Relaxed crystal structures

ScPt2In2 (P-3m1), relaxed in PBEsol:
{"group": "P-3m1", "cell": {"a": 4.555, "c": 5.474}, "sites": [["Sc", "1a", 0, 0, 0], ["Pt", "2d", "1/3", "2/3", 0.1544], ["In", "2d", "1/3", "2/3", 0.6483]]}

La2RuIn8 (P4/mmm), relaxed in r2SCAN+rVV10:
{"group": "P4/mmm", "cell": {"a": 4.688, "c": 12.413}, "sites": [["La", "2g", 0, 0, 0.3057], ["Ru", "1a", 0, 0, 0], ["In", "2e", 0, 0.5, 0.5], ["In", "2h", 0.5, 0.5, 0.3049], ["In", "4i", 0, 0.5, 0.1171]]}

NaCd2In6 (P42/mnm), relaxed in r2SCAN+rVV10:
{"group": "P4_2/mnm", "cell": {"a": 9.792, "c": 4.576}, "sites": [["Na", "2a", 0, 0, 0], ["Cd", "4f", 0.3313, 0.3313, 0], ["In", "4g", 0.3334, 0.6666, 0], ["In", "8i", 0.0007, 0.6668, 0]]}

Mg3Cd2In6 (P-1), relaxed in r2SCAN+rVV10:
{"group": "P-1", "cell": {"a": 5.594, "b": 7.376, "c": 7.129, "alpha": 111.17, "beta": 95.25, "gamma": 106.89}, "sites": [["Mg", "1a", 0, 0, 0], ["Mg", "2i", 0.2865, 0.0985, 0.4607], ["Cd", "2i", 0.3673, 0.4418, 0.2832], ["In", "2i", 0.1141, 0.3498, 0.8336], ["In", "2i", 0.162, 0.7376, 0.6152], ["In", "2i", 0.4353, 0.8171, 0.083]]}

Sc11Ir4In9 (Cmmm), relaxed in r2SCAN+rVV10:
{"group": "Cmmm", "cell": {"a": 14.105, "b": 21.126, "c": 3.291}, "sites": [["Sc", "2a", 0, 0, 0], ["Sc", "4g", 0.3118, 0, 0], ["Sc", "4i", 0, 0.1576, 0], ["Sc", "4i", 0, 0.374, 0], ["Sc", "8p", 0.2434, 0.1712, 0], ["Ir", "8q", 0.1537, 0.3973, 0.5], ["In", "2c", 0.5, 0, 0.5], ["In", "8q", 0.1053, 0.2617, 0.5], ["In", "8q", 0.1455, 0.0716, 0.5]]}
